Relaxed structures from a DFT study of N on O's site in Si2N2O (Cmc21)

They can include metastable forms and reference structures, such as a clean host or a free molecule. Learned potentials proposed many of the starting structures, and made any amorphous part.

A periodic cell (N65O31Si64, charge -1), relaxed in DD-r2SCAN (31.1% exact exchange):
160
Lattice="-4.4162 -8.2106 -9.6588 4.4162 8.2106 -9.6588 13.2486 2.7369 0" pbc="T T T"
N 1.926 -0.671 -17.653
N 6.373 2.06 -17.656
N 11.318 2.053 -17.655
O 8.847 1.128 -17.213
O 13.227 3.881 -17.202
Si 1.536 0.832 -16.893
Si 7.29 0.828 -16.894
Si 10.394 0.816 -16.914
Si 11.68 3.558 -16.911
N 2.469 -2.048 -15.241
N 1.805 0.698 -15.224
N 7.025 0.697 -15.224
N 10.736 0.675 -15.242
N 2.455 3.408 -15.238
N 6.381 3.408 -15.239
N 11.322 3.411 -15.242
N 4.416 1.448 -14.846
O -0.026 -1.203 -14.709
O 8.847 -1.21 -14.701
O 8.844 4.35 -14.721
Si 1.532 -0.813 -14.491
Si 7.291 -0.814 -14.49
Si 10.396 -0.834 -14.487
Si 2.902 1.868 -14.512
Si 5.931 1.869 -14.512
Si 11.671 1.902 -14.488
Si 7.272 4.637 -14.49
Si 10.405 4.652 -14.488
N 2.479 -3.412 -12.827
N 6.348 -3.411 -12.825
N 1.918 -0.681 -12.825
N 6.904 -0.68 -12.824
N 10.783 -0.676 -12.827
N 2.458 2.064 -12.83
N 6.374 2.066 -12.829
N 11.298 2.062 -12.825
N 6.899 4.799 -12.824
N 10.772 4.801 -12.824
N 15.186 7.535 -12.824
O 0.004 -4.345 -12.314
O 4.412 -1.604 -12.299
O 8.837 1.12 -12.3
O 4.417 3.881 -12.297
O 13.239 3.865 -12.295
O 8.831 6.615 -12.305
Si -1.559 -4.653 -12.071
Si 1.569 -4.65 -12.074
Si 2.845 -1.906 -12.076
Si 5.978 -1.905 -12.077
Si 1.564 0.831 -12.083
Si 7.264 0.831 -12.083
Si 10.397 0.818 -12.069
Si 2.854 3.545 -12.088
Si 5.981 3.548 -12.087
Si 11.679 3.557 -12.07
Si 7.266 6.294 -12.074
Si 10.394 6.299 -12.071
N -1.933 -4.798 -10.411
N 1.936 -4.798 -10.412
N 6.889 -4.795 -10.41
N 2.471 -2.061 -10.411
N 6.354 -2.059 -10.411
N 1.935 0.676 -10.412
N 6.901 0.677 -10.411
N 10.773 0.673 -10.406
N 2.483 3.413 -10.413
N 6.352 3.417 -10.412
N 11.301 3.413 -10.406
N 6.893 6.156 -10.41
N 10.771 6.153 -10.409
N 11.309 8.888 -10.412
N 15.187 8.888 -10.411
O 0.001 -6.609 -9.887
O 4.409 -3.867 -9.903
O -0.005 -1.13 -9.893
O 8.837 -1.139 -9.888
O 4.419 1.597 -9.889
O 8.829 4.346 -9.894
O 4.416 7.082 -9.906
O 13.25 7.076 -9.897
Si 2.843 -3.559 -9.654
Si 5.971 -3.556 -9.661
Si 1.561 -0.821 -9.661
Si 7.272 -0.821 -9.662
Si 2.854 1.913 -9.665
Si 5.984 1.916 -9.664
Si 11.681 1.915 -9.654
Si 7.263 4.655 -9.66
Si 10.392 4.655 -9.654
Si 5.979 7.394 -9.656
Si 11.687 7.392 -9.654
Si 14.817 7.384 -9.664
Si 16.101 10.126 -9.66
Si -1.564 -6.296 -9.648
Si 1.566 -6.296 -9.648
Si 10.403 -0.827 -9.648
N -1.957 -6.15 -7.997
N 2.472 -3.418 -7.994
N 6.332 -3.418 -7.994
N 1.932 -0.68 -7.995
N 6.893 -0.679 -7.997
N 10.782 -0.68 -7.991
N 2.482 2.055 -7.998
N 6.361 2.062 -7.998
N 11.309 2.062 -7.991
N 6.893 4.804 -7.996
N 10.769 4.802 -7.992
N 11.314 7.537 -7.994
N 15.194 7.526 -8
O 0.002 -4.338 -7.494
O 4.41 -1.595 -7.48
O 8.836 1.128 -7.483
O 4.422 3.866 -7.49
O 13.248 3.874 -7.478
O 8.829 6.6 -7.496
Si -1.555 -4.667 -7.221
Si 1.559 -4.667 -7.222
Si 2.846 -1.921 -7.243
Si 5.973 -1.914 -7.245
Si 1.564 0.821 -7.245
Si 7.272 0.821 -7.248
Si 10.402 0.814 -7.24
Si 2.86 3.555 -7.248
Si 5.986 3.562 -7.248
Si 11.682 3.564 -7.241
Si 7.265 6.31 -7.242
Si 10.392 6.309 -7.24
N 2.483 -2.06 -5.578
N 6.357 -2.058 -5.583
N 1.939 0.678 -5.582
N 6.894 0.68 -5.585
N 10.766 0.68 -5.576
N 2.498 3.416 -5.583
N 6.354 3.419 -5.583
N 11.308 3.42 -5.578
N 10.77 6.162 -5.58
O -0.001 -1.126 -5.068
O 8.826 -1.121 -5.059
O 4.42 1.597 -5.064
O 8.829 4.351 -5.072
Si 1.565 -0.825 -4.83
Si 7.267 -0.818 -4.829
Si 10.399 -0.835 -4.83
Si 2.856 1.914 -4.831
Si 5.984 1.919 -4.831
Si 11.681 1.916 -4.829
Si 7.265 4.666 -4.833
Si 10.394 4.664 -4.831
N 1.935 -0.675 -3.167
N 6.89 -0.673 -3.167
N 2.479 2.06 -3.169
N 6.359 2.062 -3.169
N 11.311 2.063 -3.165
O 8.834 1.137 -2.649
O 13.246 3.876 -2.648
Si 1.563 0.824 -2.414
Si 7.27 0.824 -2.413
Si 10.399 0.819 -2.416
Si 11.681 3.564 -2.415
N 1.94 0.68 -0.754

A periodic cell (N65O31Si64, charge +1, net moment 2 μB), relaxed in r2SCAN:
160
Lattice="-4.4423 -8.2515 -9.7119 4.4423 8.2515 -9.7119 13.327 2.7505 0" pbc="T T T"
N 1.933 -0.68 -17.746
N 6.382 2.069 -17.747
N 11.389 2.072 -17.747
O 8.885 1.156 -17.251
O 13.325 3.921 -17.247
Si 1.566 0.835 -16.995
Si 7.313 0.83 -16.996
Si 10.454 0.841 -16.988
Si 11.757 3.584 -16.992
N 2.504 -2.07 -15.319
N 1.934 0.682 -15.319
N 6.95 0.682 -15.319
N 10.82 0.683 -15.316
N 2.506 3.432 -15.318
N 6.378 3.433 -15.317
N 11.39 3.433 -15.318
O -0.002 -1.168 -14.821
O 8.883 -1.167 -14.821
O 4.442 1.583 -14.818
O 8.885 4.334 -14.819
Si 1.567 -0.834 -14.572
Si 7.313 -0.835 -14.574
Si 10.449 -0.828 -14.562
Si 2.873 1.917 -14.574
Si 6.011 1.918 -14.575
Si 11.757 1.921 -14.566
Si 7.317 4.671 -14.571
Si 10.454 4.669 -14.565
N 2.508 -3.436 -12.89
N 6.376 -3.435 -12.892
N 1.936 -0.689 -12.896
N 6.946 -0.688 -12.897
N 10.82 -0.685 -12.89
N 2.51 2.063 -12.891
N 6.373 2.063 -12.892
N 11.393 2.066 -12.89
N 6.945 4.821 -12.895
N 10.819 4.817 -12.891
N 15.264 7.571 -12.896
O 0.001 -4.334 -12.397
O 4.441 -1.579 -12.381
O 8.887 1.169 -12.396
O 13.323 3.921 -12.391
O 8.884 6.663 -12.39
O 4.441 3.914 -12.341
Si 1.56 0.821 -12.164
Si 7.323 0.821 -12.165
Si 2.863 3.583 -12.155
Si 6.019 3.582 -12.155
Si -1.566 -4.671 -12.138
Si 1.569 -4.672 -12.137
Si 2.872 -1.926 -12.14
Si 6.01 -1.925 -12.141
Si 10.459 0.828 -12.14
Si 11.751 3.58 -12.14
Si 7.315 6.337 -12.14
Si 10.453 6.33 -12.138
N -1.929 -4.816 -10.463
N 1.934 -4.817 -10.463
N 6.95 -4.813 -10.464
N 2.503 -2.069 -10.463
N 6.379 -2.067 -10.464
N 1.916 0.667 -10.474
N 6.971 0.667 -10.474
N 10.814 0.684 -10.463
N 2.457 3.436 -10.478
N 6.425 3.435 -10.478
N 11.389 3.435 -10.464
N 6.944 6.194 -10.465
N 10.822 6.185 -10.464
N 11.389 8.937 -10.463
N 15.264 8.945 -10.466
O 0 -6.669 -9.961
O 4.442 -3.912 -9.967
O -0.011 -1.17 -9.96
O 8.895 -1.175 -9.956
O 8.887 4.342 -9.955
O 4.441 7.086 -9.962
O 13.321 7.094 -9.951
N 4.442 1.683 -9.892
Si -1.567 -6.33 -9.709
Si 1.568 -6.33 -9.709
Si 2.873 -3.585 -9.71
Si 6.01 -3.582 -9.71
Si 1.555 -0.856 -9.704
Si 7.329 -0.857 -9.704
Si 10.466 -0.832 -9.709
Si 2.742 1.94 -9.708
Si 6.142 1.938 -9.709
Si 11.745 1.922 -9.71
Si 7.329 4.704 -9.705
Si 10.462 4.675 -9.71
Si 6.007 7.432 -9.709
Si 11.746 7.427 -9.708
Si 14.879 7.455 -9.704
Si 16.201 10.182 -9.709
N -1.936 -6.184 -8.034
N 2.508 -3.433 -8.035
N 6.376 -3.433 -8.035
N 1.935 -0.686 -8.035
N 6.947 -0.686 -8.035
N 10.83 -0.684 -8.035
N 2.451 2.077 -8.034
N 6.433 2.076 -8.034
N 11.384 2.07 -8.037
N 6.934 4.825 -8.037
N 10.821 4.82 -8.036
N 11.382 7.57 -8.035
N 15.276 7.578 -8.037
O 0.003 -4.336 -7.532
O 4.441 -1.576 -7.538
O 8.892 1.153 -7.532
O 4.442 3.864 -7.54
O 13.318 3.908 -7.535
O 8.88 6.659 -7.54
Si -1.565 -4.673 -7.282
Si 1.571 -4.672 -7.283
Si 2.875 -1.924 -7.28
Si 6.008 -1.925 -7.279
Si 1.547 0.807 -7.263
Si 7.336 0.805 -7.262
Si 10.466 0.825 -7.281
Si 2.866 3.591 -7.271
Si 6.017 3.59 -7.271
Si 11.745 3.58 -7.28
Si 7.312 6.341 -7.278
Si 10.45 6.331 -7.283
N 2.506 -2.067 -5.607
N 6.377 -2.069 -5.606
N 1.94 0.68 -5.602
N 6.943 0.678 -5.601
N 10.826 0.682 -5.607
N 2.501 3.434 -5.605
N 6.381 3.433 -5.605
N 11.387 3.433 -5.607
N 10.816 6.183 -5.609
O 0.001 -1.162 -5.109
O 8.883 -1.163 -5.108
O 4.441 1.591 -5.12
O 8.884 4.334 -5.11
Si 10.453 -0.829 -4.861
Si 2.873 1.921 -4.85
Si 11.759 1.922 -4.854
Si 7.318 4.671 -4.851
Si 10.452 4.67 -4.855
Si 1.57 -0.834 -4.849
Si 7.313 -0.837 -4.847
Si 6.01 1.92 -4.85
N 1.935 -0.682 -3.177
N 6.947 -0.685 -3.176
N 2.508 2.067 -3.179
N 6.377 2.066 -3.179
N 11.392 2.069 -3.18
O 8.883 1.161 -2.681
O 13.326 3.918 -2.683
Si 1.568 0.834 -2.425
Si 7.313 0.829 -2.425
Si 10.452 0.837 -2.431
Si 11.758 3.582 -2.428
N 1.933 0.689 -0.75

A periodic cell (N65O31Si64, net moment 1 μB), relaxed in r2SCAN:
160
Lattice="-4.4423 -8.2515 -9.7119 4.4423 8.2515 -9.7119 13.327 2.7505 0" pbc="T T T"
N 6.383 2.065 -17.75
N 1.935 -0.687 -17.747
N 11.391 2.062 -17.748
O 8.883 1.166 -17.243
O 13.326 3.911 -17.246
Si 1.569 0.824 -16.993
Si 7.314 0.828 -16.995
Si 10.452 0.829 -16.995
Si 11.757 3.574 -16.995
N 2.507 -2.068 -15.319
N 1.937 0.68 -15.318
N 6.942 0.682 -15.321
N 10.822 0.682 -15.32
N 2.499 3.428 -15.319
N 6.386 3.431 -15.32
N 11.39 3.43 -15.32
O 0 -1.167 -14.815
O 8.88 -1.16 -14.817
O 4.441 1.591 -14.817
O 8.887 4.339 -14.817
Si 1.57 -0.832 -14.565
Si 7.31 -0.829 -14.566
Si 10.45 -0.828 -14.565
Si 2.869 1.919 -14.564
Si 6.012 1.921 -14.566
Si 11.757 1.918 -14.566
Si 7.316 4.671 -14.566
Si 10.458 4.669 -14.565
N 2.504 -3.433 -12.891
N 6.38 -3.433 -12.892
N 1.939 -0.683 -12.89
N 6.944 -0.682 -12.892
N 10.82 -0.682 -12.892
N 2.503 2.067 -12.89
N 6.38 2.069 -12.893
N 11.387 2.068 -12.893
N 6.947 4.819 -12.892
N 10.825 4.818 -12.892
N 15.264 7.569 -12.895
O -0.002 -4.338 -12.388
O 4.443 -1.589 -12.39
O 8.883 1.162 -12.385
O 4.441 3.914 -12.39
O 13.327 3.911 -12.39
O 8.886 6.662 -12.391
Si -1.573 -4.67 -12.136
Si 1.568 -4.67 -12.138
Si 2.873 -1.921 -12.138
Si 6.013 -1.921 -12.137
Si 1.57 0.829 -12.137
Si 7.312 0.83 -12.138
Si 10.455 0.83 -12.137
Si 2.87 3.582 -12.14
Si 6.012 3.581 -12.141
Si 11.757 3.58 -12.14
Si 7.316 6.331 -12.138
Si 10.457 6.331 -12.141
N -1.942 -4.817 -10.463
N 1.938 -4.817 -10.464
N 6.946 -4.819 -10.464
N 2.506 -2.066 -10.462
N 6.383 -2.068 -10.464
N 1.938 0.686 -10.463
N 6.936 0.682 -10.467
N 10.833 0.682 -10.467
N 2.501 3.437 -10.465
N 6.382 3.437 -10.467
N 11.389 3.436 -10.466
N 6.948 6.185 -10.463
N 10.822 6.185 -10.465
N 11.386 8.935 -10.466
N 15.263 8.935 -10.466
O -0.001 -6.661 -9.963
O 4.442 -3.912 -9.963
O 0.004 -1.16 -9.971
O 8.884 -1.175 -9.955
O 4.439 1.594 -9.977
O 8.885 4.34 -9.957
O 4.442 7.088 -9.964
O 13.324 7.091 -9.968
Si -1.572 -6.33 -9.711
Si 1.57 -6.329 -9.712
Si 2.872 -3.579 -9.711
Si 6.013 -3.58 -9.712
Si 1.572 -0.827 -9.711
Si 7.316 -0.825 -9.71
Si 10.452 -0.824 -9.709
Si 2.872 1.926 -9.713
Si 6.008 1.926 -9.719
Si 11.762 1.925 -9.717
Si 7.315 4.673 -9.71
Si 10.456 4.673 -9.711
Si 6.012 7.421 -9.711
Si 11.754 7.423 -9.713
Si 14.893 7.424 -9.713
Si 16.199 10.171 -9.712
N -1.935 -6.194 -8.034
N 2.5 -3.435 -8.037
N 6.376 -3.443 -8.035
N 1.934 -0.682 -8.035
N 6.907 -0.691 -8.042
N 10.86 -0.691 -8.041
N 2.517 2.069 -8.036
N 6.341 2.078 -8.034
N 11.427 2.079 -8.033
N 6.945 4.817 -8.035
N 10.827 4.818 -8.036
N 11.389 7.568 -8.037
N 15.254 7.567 -8.037
N 8.884 1.053 -7.736
O 0.007 -4.351 -7.526
O 4.433 -1.598 -7.529
O 4.431 3.944 -7.522
O 13.34 3.94 -7.526
O 8.884 6.661 -7.537
Si -1.56 -4.689 -7.277
Si 1.577 -4.677 -7.282
Si 2.863 -1.924 -7.282
Si 5.999 -1.939 -7.278
Si 1.579 0.834 -7.281
Si 7.267 0.826 -7.297
Si 10.5 0.826 -7.296
Si 2.865 3.585 -7.281
Si 5.997 3.593 -7.278
Si 11.774 3.593 -7.278
Si 7.314 6.329 -7.282
Si 10.455 6.33 -7.283
N 2.502 -2.07 -5.607
N 6.383 -2.072 -5.608
N 1.945 0.683 -5.608
N 6.92 0.682 -5.613
N 10.848 0.682 -5.613
N 2.493 3.434 -5.609
N 6.377 3.437 -5.607
N 11.395 3.438 -5.607
N 10.82 6.184 -5.608
O 0.007 -1.154 -5.102
O 8.884 -1.145 -5.11
O 4.435 1.601 -5.103
O 8.885 4.334 -5.106
Si 1.576 -0.827 -4.852
Si 7.311 -0.824 -4.86
Si 10.457 -0.824 -4.86
Si 2.866 1.926 -4.852
Si 6.006 1.925 -4.853
Si 11.764 1.924 -4.853
Si 7.315 4.671 -4.853
Si 10.455 4.672 -4.854
N 1.942 -0.681 -3.178
N 6.946 -0.682 -3.183
N 2.5 2.07 -3.178
N 6.379 2.069 -3.18
N 11.388 2.069 -3.18
O 8.883 1.164 -2.68
O 13.326 3.911 -2.677
Si 1.57 0.83 -2.425
Si 7.313 0.83 -2.429
Si 10.454 0.83 -2.429
Si 11.756 3.58 -2.426
N 1.937 0.683 -0.751

A periodic cell (N65O31Si64, charge -1), relaxed in r2SCAN:
160
Lattice="-4.4423 -8.2515 -9.7119 4.4423 8.2515 -9.7119 13.327 2.7505 0" pbc="T T T"
N 6.405 2.069 -17.751
N 1.93 -0.676 -17.747
N 11.393 2.061 -17.748
O 8.899 1.152 -17.314
O 13.306 3.917 -17.304
Si 1.543 0.838 -16.984
Si 7.336 0.834 -16.985
Si 10.454 0.822 -17.005
Si 11.751 3.578 -17.002
N 2.491 -2.056 -15.321
N 1.81 0.704 -15.305
N 7.072 0.703 -15.305
N 10.794 0.68 -15.323
N 2.478 3.426 -15.318
N 6.41 3.426 -15.319
N 11.397 3.43 -15.322
N 4.442 1.435 -14.934
O -0.025 -1.225 -14.798
O 8.899 -1.232 -14.791
O 8.896 4.352 -14.811
Si 1.54 -0.818 -14.57
Si 7.336 -0.819 -14.569
Si 10.455 -0.839 -14.566
Si 2.924 1.874 -14.59
Si 5.96 1.875 -14.59
Si 11.743 1.91 -14.567
Si 7.316 4.658 -14.568
Si 10.464 4.673 -14.567
N 2.501 -3.43 -12.894
N 6.379 -3.43 -12.893
N 1.922 -0.685 -12.892
N 6.952 -0.684 -12.892
N 10.838 -0.681 -12.894
N 2.482 2.072 -12.897
N 6.403 2.074 -12.896
N 11.373 2.07 -12.893
N 6.947 4.82 -12.892
N 10.828 4.822 -12.891
N 15.268 7.57 -12.892
O 0.004 -4.349 -12.39
O 4.438 -1.594 -12.375
O 8.89 1.144 -12.377
O 4.443 3.919 -12.374
O 13.318 3.902 -12.372
O 8.883 6.665 -12.382
Si 2.873 3.565 -12.153
Si 6.015 3.567 -12.152
Si -1.567 -4.674 -12.137
Si 1.576 -4.671 -12.139
Si 2.864 -1.914 -12.142
Si 6.012 -1.913 -12.142
Si 1.572 0.838 -12.148
Si 7.309 0.837 -12.148
Si 10.456 0.824 -12.134
Si 11.75 3.577 -12.135
Si 7.31 6.327 -12.14
Si 10.454 6.332 -12.136
N -1.937 -4.82 -10.465
N 1.939 -4.82 -10.466
N 6.937 -4.817 -10.465
N 2.493 -2.069 -10.465
N 6.384 -2.067 -10.465
N 1.939 0.682 -10.465
N 6.949 0.683 -10.464
N 10.829 0.679 -10.46
N 2.505 3.432 -10.467
N 6.382 3.436 -10.465
N 11.376 3.432 -10.461
N 6.942 6.188 -10.464
N 10.827 6.185 -10.463
N 11.384 8.934 -10.466
N 15.269 8.934 -10.465
O 4.435 -3.904 -9.966
O -0.005 -1.154 -9.956
O 8.89 -1.162 -9.951
O 4.445 1.587 -9.952
O 8.881 4.349 -9.957
O 4.442 7.1 -9.969
O 13.329 7.094 -9.96
O 0.001 -6.659 -9.95
Si -1.572 -6.329 -9.699
Si 1.574 -6.329 -9.7
Si 2.862 -3.578 -9.706
Si 6.005 -3.576 -9.713
Si 1.568 -0.826 -9.712
Si 7.317 -0.827 -9.713
Si 10.463 -0.833 -9.7
Si 2.872 1.92 -9.717
Si 6.018 1.924 -9.716
Si 11.752 1.922 -9.706
Si 7.308 4.676 -9.712
Si 10.452 4.677 -9.706
Si 6.013 7.429 -9.708
Si 11.758 7.427 -9.706
Si 14.903 7.419 -9.716
Si 16.198 10.175 -9.712
N -1.962 -6.182 -8.038
N 2.494 -3.436 -8.035
N 6.362 -3.437 -8.035
N 1.936 -0.685 -8.036
N 6.942 -0.685 -8.038
N 10.838 -0.685 -8.032
N 2.504 2.064 -8.038
N 6.39 2.07 -8.039
N 11.384 2.07 -8.032
N 6.942 4.826 -8.036
N 10.825 4.824 -8.033
N 11.389 7.573 -8.034
N 15.276 7.562 -8.04
O 0.002 -4.345 -7.544
O 4.436 -1.585 -7.53
O 8.888 1.151 -7.533
O 4.448 3.904 -7.539
O 13.326 3.911 -7.528
O 8.881 6.65 -7.546
Si -1.563 -4.689 -7.259
Si 1.567 -4.688 -7.261
Si 2.864 -1.929 -7.281
Si 6.006 -1.922 -7.283
Si 1.571 0.827 -7.284
Si 7.316 0.827 -7.286
Si 10.461 0.82 -7.279
Si 2.878 3.574 -7.287
Si 6.02 3.582 -7.286
Si 11.753 3.584 -7.28
Si 7.31 6.343 -7.28
Si 10.452 6.342 -7.279
N 2.505 -2.068 -5.605
N 6.386 -2.066 -5.611
N 1.942 0.683 -5.609
N 6.942 0.686 -5.612
N 10.821 0.685 -5.603
N 2.52 3.435 -5.61
N 6.384 3.438 -5.61
N 11.383 3.439 -5.606
N 10.827 6.195 -5.608
O -0.002 -1.15 -5.105
O 8.878 -1.145 -5.096
O 4.446 1.588 -5.1
O 8.882 4.355 -5.108
Si 1.573 -0.831 -4.856
Si 7.312 -0.825 -4.855
Si 10.459 -0.842 -4.856
Si 2.875 1.921 -4.856
Si 6.017 1.927 -4.857
Si 11.752 1.924 -4.855
Si 7.31 4.687 -4.858
Si 10.454 4.686 -4.857
N 1.939 -0.681 -3.181
N 6.938 -0.679 -3.181
N 2.502 2.068 -3.183
N 6.388 2.07 -3.183
N 11.386 2.071 -3.179
O 8.886 1.16 -2.672
O 13.325 3.912 -2.671
Si 1.57 0.83 -2.426
Si 7.315 0.83 -2.425
Si 10.459 0.824 -2.429
Si 11.752 3.583 -2.427
N 1.944 0.685 -0.755
